Relaxed surfaces of Cu44Ag6Cs2K (P-3m1)

Miller indices refer to the conventional cell with roughly a = 5.0 Å, c = 40.6 Å. A slab's termination, or an adsorbate's site, needn't be the most stable one. Unless it was free, the lattice is the bulk crystal's, which may come from another functional.

A (10-11) slab (18 Ag, 6 Cs, 132 Cu and 3 K atoms), relaxed in r2SCAN with the first 53 atoms held:
159
Lattice="5.0337 0 0 2.5169 40.7943 0 0 0 29.0465" pbc="T T F"
Cu 2.517 35.589 12.525
Cu 5.034 35.587 12.524
Cu 1.259 3.109 12.688
Cu 3.775 3.109 12.688
Cs 2.517 23.756 12.714
Ag 5.034 11.686 12.879
Cu 3.774 33.45 13.026
Cu 6.293 33.45 13.026
Ag 2.517 27.065 13.07
Cu 2.517 0.971 13.188
Cu 5.034 0.972 13.189
Cu 1.252 9.28 13.347
Cu 3.782 9.28 13.347
Cu 2.517 31.31 13.526
Cu 5.034 31.322 13.53
K 5.034 19.233 13.69
Cu 3.775 39.63 13.69
Cu 6.292 39.63 13.69
Cu 5.034 7.143 13.849
Cu 2.517 7.155 13.853
Cu 3.782 29.185 14.033
Cu 6.285 29.185 14.033
Cu 2.517 37.494 14.191
Cu 5.034 37.493 14.191
Ag 2.517 11.4 14.309
Cu 1.259 5.015 14.353
Cu 3.774 5.015 14.353
Ag 5.034 26.779 14.501
Cs 2.517 14.709 14.665
Cu 3.775 35.356 14.692
Cu 6.292 35.356 14.692
Cu 2.517 2.876 14.854
Cu 5.034 2.878 14.855
Cu 2.517 33.217 15.191
Cu 5.034 33.222 15.193
Cu 1.258 0.739 15.356
Cu 3.775 0.739 15.356
Cu 2.517 9.046 15.526
Cu 5.034 9.012 15.514
Cu 3.777 31.09 15.693
Cu 6.29 31.09 15.693
Ag 5.034 11.597 15.792
Ag 2.517 26.402 15.922
Cu 2.517 39.397 15.857
Cu 5.034 39.397 15.857
Cu 1.261 6.91 16.02
Cu 3.773 6.91 16.02
Cu 2.517 28.987 16.199
Cu 5.034 28.953 16.188
Cu 3.775 37.26 16.358
Cu 6.292 37.26 16.358
Cu 2.517 4.778 16.52
Cu 5.034 4.782 16.522
Cs 5.073 24.465 8.212
Cu 2.517 36.061 8.274
Cu 5.034 36.063 8.273
Cu 1.259 3.499 8.443
Cu 3.775 3.499 8.443
Cu 3.777 33.979 8.688
Cu 6.29 33.979 8.688
Cu 2.517 1.418 8.86
Cu 5.034 1.419 8.861
Ag 2.517 11.871 8.911
Cu 1.254 9.589 9.079
Cu 3.78 9.589 9.079
Ag 5.032 27.688 9.158
Cu 2.517 31.906 9.181
Cu 5.033 31.888 9.18
Cu 3.776 40.124 9.347
Cu 6.292 40.124 9.347
Cu 2.517 7.54 9.518
Cu 5.034 7.53 9.511
K 2.526 19.924 9.656
Cu 3.748 29.823 9.684
Cu 6.318 29.823 9.684
Cu 2.517 38.017 9.788
Cu 5.034 38.017 9.789
Cs 5.018 15.088 9.876
Cu 1.259 5.456 9.957
Cu 3.775 5.456 9.957
Ag 5.034 11.734 10.064
Ag 2.516 27.369 10.245
Cu 3.775 35.893 10.363
Cu 6.292 35.893 10.363
Cu 2.517 3.352 10.533
Cu 5.034 3.352 10.534
Cu 2.517 33.741 10.862
Cu 5.034 33.737 10.858
Cu 1.259 1.203 11.027
Cu 3.775 1.203 11.027
Cu 5.034 9.417 11.219
Cu 2.517 9.492 11.206
Cu 3.777 31.604 11.356
Cu 6.291 31.603 11.356
Cu 2.517 39.862 11.509
Cu 5.034 39.858 11.509
Ag 2.516 12.163 11.622
Cu 1.264 7.337 11.678
Cu 3.77 7.337 11.678
Ag 5.033 26.765 11.729
Cu 5.033 29.445 11.839
Cu 2.517 29.476 11.863
Cu 3.775 37.737 12.014
Cu 6.293 37.737 12.014
Cu 2.517 5.235 12.179
Cu 5.034 5.235 12.178
Cu 2.517 35.117 16.87
Cu 5.034 35.122 16.869
Cu 1.258 2.619 17.029
Cu 3.775 2.619 17.029
Ag 2.516 11.28 17.069
Ag 5.033 26.557 17.227
Cu 3.778 32.997 17.366
Cu 6.289 32.997 17.366
Cu 2.517 0.494 17.536
Cu 5.034 0.494 17.534
Cu 1.281 8.769 17.701
Cu 3.753 8.769 17.701
K 2.525 18.511 17.715
Cs 5.066 23.208 17.864
Cu 2.517 30.862 17.852
Cu 5.034 30.856 17.86
Cu 3.775 39.151 18.021
Cu 6.293 39.15 18.021
Cu 2.517 6.587 18.18
Cu 5.034 6.631 18.2
Cu 3.791 28.725 18.386
Cu 6.277 28.724 18.386
Ag 5.033 10.88 18.522
Cu 2.517 37 18.511
Cu 5.034 37.005 18.512
Cu 1.255 4.449 18.682
Cu 3.779 4.45 18.682
Ag 2.519 26.389 18.729
Cu 3.778 34.894 19.084
Cu 6.289 34.894 19.084
Cu 5.034 2.322 19.25
Cu 2.517 2.33 19.255
Cu 2.517 32.824 19.509
Cu 5.033 32.802 19.519
Cs 5.032 14.027 19.634
Cu 1.259 0.224 19.696
Cu 3.775 0.224 19.696
Ag 2.516 10.796 19.722
Cu 5.034 8.476 19.844
Cu 2.517 8.308 19.868
Ag 5.037 26.504 19.932
Cu 3.746 30.765 20.01
Cu 6.32 30.765 20.01
Cu 2.517 38.933 20.189
Cu 5.034 38.932 20.189
Cu 1.241 6.325 20.375
Cu 3.793 6.325 20.375
Cu 2.516 28.602 20.455
Cu 5.033 28.88 20.592
Cu 3.775 36.85 20.601
Cu 6.292 36.85 20.601
Cu 5.034 4.239 20.781
Cu 2.517 4.258 20.776

A (10-10) slab (18 Ag, 6 Cs, 132 Cu and 3 K atoms), relaxed in r2SCAN with the first 53 atoms held:
159
Lattice="5.0337 0 0 0 40.5607 0 0 0 28.7324" pbc="T T F"
Cu 0 4.142 12.549
Cu 2.517 4.144 12.55
Cu 2.517 10.314 12.55
Ag 2.517 12.913 12.55
Cs 2.517 24.674 12.55
Ag 2.517 28.002 12.55
Cu 2.517 32.271 12.55
Cu 0 38.49 12.55
Cu 2.517 38.49 12.55
Cu 0 10.348 12.558
Cu 0 32.284 12.552
Cu 1.259 2.071 13.276
Cu 3.775 2.071 13.276
Cu 1.256 8.277 13.278
Cu 3.777 8.277 13.278
Cu 1.252 30.213 13.28
Cu 3.782 30.213 13.28
Cu 1.259 36.418 13.276
Cu 3.775 36.418 13.276
Cu 0 0 14.003
Cu 2.517 0 14.003
Cu 0 6.211 14.003
Cu 2.517 6.215 14.004
Ag 0 12.691 14.003
K 0 20.28 14.003
Ag 0 27.87 14.003
Cu 0 34.35 14.003
Cu 2.517 34.346 14.002
Cu 1.259 4.142 14.73
Cu 3.775 4.142 14.73
Cu 1.252 10.348 14.725
Cu 3.782 10.348 14.725
Cu 1.256 32.284 14.728
Cu 3.777 32.284 14.728
Cu 1.259 38.49 14.73
Cu 3.775 38.49 14.73
Cu 0 30.213 15.448
Cu 0 2.071 15.456
Cu 2.517 2.07 15.456
Cu 0 8.277 15.453
Cu 2.517 8.289 15.456
Ag 2.517 12.559 15.456
Cs 2.517 15.887 15.456
Ag 2.517 27.647 15.456
Cu 2.517 30.247 15.456
Cu 0 36.418 15.456
Cu 2.517 36.416 15.456
Cu 1.258 0 16.182
Cu 3.775 0 16.182
Cu 1.259 6.215 16.182
Cu 3.774 6.215 16.182
Cu 1.257 34.346 16.183
Cu 3.776 34.346 16.183
Cs 0 24.921 7.988
Cu 0 9.974 8.153
Cu 2.517 32.408 8.25
Cu 0 4.084 8.29
Cu 2.517 4.081 8.291
Cu 2.517 10.268 8.267
Cu 0 32.373 8.25
Cu 0 38.489 8.279
Cu 2.517 38.489 8.277
Ag 0 12.401 8.574
Ag 0 28.214 8.594
Cu 1.258 2.058 8.914
Cu 3.776 2.058 8.914
Cu 1.288 8.163 8.932
Cu 3.746 8.163 8.932
Cu 1.287 30.386 8.901
Cu 3.747 30.386 8.901
Cu 1.259 36.463 8.908
Cu 3.775 36.463 8.908
Cu 0 0.024 9.579
Cu 2.517 0.025 9.578
Cu 0 6.178 9.596
Cu 2.517 6.159 9.611
Cu 0 34.432 9.581
Cu 2.517 34.441 9.594
Ag 2.517 28.017 9.711
Ag 2.517 12.631 9.759
K 2.517 20.61 9.932
Cu 1.243 10.342 10.344
Cu 3.791 10.342 10.344
Cu 1.256 4.142 10.388
Cu 3.778 4.142 10.388
Cs 0 15.892 10.352
Cu 1.257 32.373 10.367
Cu 3.776 32.373 10.367
Cu 1.259 38.535 10.375
Cu 3.775 38.535 10.375
Cu 0 2.054 11.094
Cu 2.517 2.057 11.092
Cu 0 8.273 11.085
Cu 2.517 8.27 11.094
Cu 0 30.251 11.079
Cu 2.517 30.282 11.101
Cu 0 36.437 11.09
Cu 2.517 36.439 11.093
Ag 0 27.573 11.248
Ag 0 12.616 11.271
Cu 1.258 0.003 11.814
Cu 3.775 0.003 11.814
Cu 1.257 6.213 11.815
Cu 3.777 6.213 11.815
Cu 1.258 34.368 11.818
Cu 3.775 34.368 11.818
Ag 0 27.951 16.735
Ag 0 13.003 16.76
Cu 0 4.125 16.918
Cu 2.517 4.125 16.917
Cu 0 10.325 16.931
Cu 2.517 10.289 16.911
Cu 0 32.272 16.924
Cu 2.517 32.275 16.917
Cu 0 38.497 16.918
Cu 2.517 38.493 16.919
Cu 1.259 2.065 17.642
Cu 3.775 2.065 17.642
Cu 1.257 8.225 17.641
Cu 3.777 8.225 17.641
Cu 1.257 36.445 17.634
Cu 3.777 36.445 17.634
Cs 0 24.67 17.652
Cu 1.242 30.221 17.679
Cu 3.792 30.221 17.679
K 2.517 19.962 18.077
Ag 2.517 27.921 18.243
Ag 2.517 12.557 18.295
Cu 0 34.36 18.344
Cu 2.517 34.38 18.336
Cu 0 6.134 18.362
Cu 2.517 6.129 18.361
Cu 0 40.531 18.356
Cu 2.517 40.529 18.356
Cu 1.285 10.178 19.112
Cu 3.749 10.178 19.112
Cu 1.29 32.365 19.132
Cu 3.744 32.365 19.132
Cu 1.258 38.481 19.15
Cu 3.775 38.481 19.15
Cu 1.258 4.082 19.157
Cu 3.776 4.082 19.157
Ag 0 12.354 19.415
Ag 0 28.13 19.434
Cu 0 2.049 19.824
Cu 2.517 2.05 19.823
Cu 0 8.19 19.838
Cu 2.517 8.173 19.839
Cu 2.517 30.247 19.757
Cu 0 36.453 19.813
Cu 2.517 36.456 19.816
Cu 0 30.55 19.886
Cs 0 15.646 20.012
Cu 1.259 0.023 20.45
Cu 3.775 0.023 20.45
Cu 1.259 34.438 20.445
Cu 3.775 34.438 20.445
Cu 1.257 6.161 20.466
Cu 3.777 6.161 20.466

A (10-10) slab (18 Ag, 6 Cs, 132 Cu and 3 K atoms), relaxed in r2SCAN with the first 53 atoms held:
159
Lattice="5.0337 0 0 0 40.5607 0 0 0 28.7365" pbc="T T F"
Cu 0 34.346 12.549
Cu 0 0 12.55
Cu 2.517 0 12.55
Cu 0 6.215 12.552
Cu 2.517 6.211 12.55
Ag 2.517 12.691 12.55
K 2.517 20.28 12.55
Ag 2.517 27.87 12.55
Cu 2.517 34.35 12.55
Cu 1.258 4.142 13.277
Cu 3.776 4.142 13.277
Cu 1.265 10.348 13.273
Cu 3.768 10.348 13.273
Cu 1.261 32.284 13.276
Cu 3.773 32.284 13.276
Cu 1.258 38.49 13.277
Cu 3.775 38.49 13.277
Cu 0 2.07 14.004
Cu 2.517 2.071 14.004
Cu 0 8.289 14.004
Cu 2.517 8.277 14.001
Ag 0 12.559 14.004
Cs 0 15.887 14.004
Ag 0 27.647 14.004
Cu 0 30.247 14.004
Cu 2.517 30.213 13.996
Cu 0 36.416 14.004
Cu 2.517 36.418 14.004
Cu 1.258 0 14.73
Cu 3.775 0 14.73
Cu 1.257 6.215 14.73
Cu 3.776 6.215 14.73
Cu 1.259 34.346 14.731
Cu 3.774 34.346 14.731
Cu 0 4.142 15.456
Cu 2.517 4.144 15.457
Cu 0 10.348 15.465
Cu 2.517 10.314 15.457
Ag 2.517 12.913 15.457
Cs 2.517 24.674 15.457
Ag 2.517 28.002 15.457
Cu 0 32.284 15.459
Cu 2.517 32.271 15.457
Cu 0 38.49 15.456
Cu 2.517 38.49 15.457
Cu 1.259 2.071 16.183
Cu 3.775 2.071 16.183
Cu 1.256 8.277 16.185
Cu 3.777 8.277 16.185
Cu 1.252 30.213 16.187
Cu 3.782 30.213 16.187
Cu 1.259 36.418 16.183
Cu 3.775 36.418 16.183
Cu 0 6.143 8.285
Cu 2.517 6.139 8.283
Cu 0 34.404 8.267
Cu 2.517 34.399 8.269
Cu 0 40.544 8.284
Cu 2.517 40.545 8.286
Ag 0 28.104 8.495
Ag 0 12.491 8.572
K 0 20.196 8.596
Cu 1.257 4.12 8.916
Cu 3.776 4.12 8.916
Cu 1.253 32.378 8.89
Cu 3.781 32.378 8.89
Cu 1.258 38.516 8.908
Cu 3.775 38.516 8.908
Cu 1.262 10.242 8.98
Cu 3.771 10.242 8.98
Cs 2.517 15.724 9.01
Cu 0 2.09 9.582
Cu 2.517 2.09 9.584
Cu 0 8.237 9.586
Cu 2.517 8.229 9.58
Cu 0 30.366 9.645
Cu 2.517 30.396 9.582
Cu 0 36.483 9.577
Cu 2.517 36.482 9.575
Ag 2.517 12.463 9.753
Ag 2.517 27.858 9.77
Cu 1.258 0.038 10.378
Cu 3.776 0.038 10.378
Cu 1.259 6.208 10.382
Cu 3.775 6.208 10.382
Cs 0 24.753 10.436
Cu 1.258 34.431 10.371
Cu 3.776 34.431 10.371
Cu 0 4.127 11.096
Cu 2.517 4.126 11.096
Cu 0 10.322 11.109
Cu 2.517 10.263 11.129
Cu 0 32.331 11.091
Cu 2.517 32.336 11.083
Cu 0 38.5 11.089
Cu 2.517 38.501 11.089
Ag 0 28.04 11.225
Ag 0 13.014 11.252
Cu 1.258 2.071 11.813
Cu 3.775 2.071 11.813
Cu 1.253 8.259 11.818
Cu 3.78 8.259 11.818
Cu 1.278 30.26 11.815
Cu 3.756 30.26 11.815
Cu 1.258 36.439 11.814
Cu 3.775 36.439 11.814
Ag 0 12.734 16.756
Ag 0 27.835 16.839
Cu 0 6.171 16.912
Cu 2.517 6.187 16.92
K 0 20.264 16.859
Cu 0 34.362 16.917
Cu 2.517 34.357 16.92
Cu 0 40.548 16.921
Cu 2.517 40.55 16.919
Cu 1.259 4.107 17.646
Cu 3.774 4.107 17.646
Cu 1.26 32.325 17.638
Cu 3.773 32.325 17.638
Cu 1.259 38.489 17.644
Cu 3.774 38.489 17.644
Cu 1.235 10.289 17.656
Cu 3.798 10.289 17.656
Ag 2.517 12.473 18.246
Ag 2.517 27.636 18.315
Cu 0 30.294 18.299
Cu 2.517 30.252 18.319
Cu 0 2.006 18.361
Cu 2.517 2.007 18.361
Cu 0 8.143 18.362
Cu 2.517 8.19 18.372
Cu 0 36.395 18.356
Cu 2.517 36.391 18.357
Cs 2.517 15.74 18.947
Cu 1.263 6.102 19.149
Cu 3.771 6.102 19.149
Cu 1.259 34.349 19.156
Cu 3.775 34.349 19.156
Cu 1.259 40.515 19.158
Cu 3.775 40.515 19.158
Ag 0 12.521 19.438
Ag 0 28.12 19.613
Cu 0 4.078 19.829
Cu 2.517 4.076 19.832
Cu 2.517 10.239 19.815
Cu 0 32.32 19.825
Cu 2.517 32.312 19.815
Cu 0 38.479 19.822
Cu 2.517 38.477 19.821
Cu 0 10.069 19.863
Cs 0 24.763 19.92
Cu 1.265 30.284 20.411
Cu 3.769 30.284 20.411
Cu 1.258 2.051 20.459
Cu 3.776 2.051 20.459
Cu 1.28 8.142 20.485
Cu 3.754 8.142 20.485
Cu 1.259 36.451 20.452
Cu 3.775 36.451 20.452
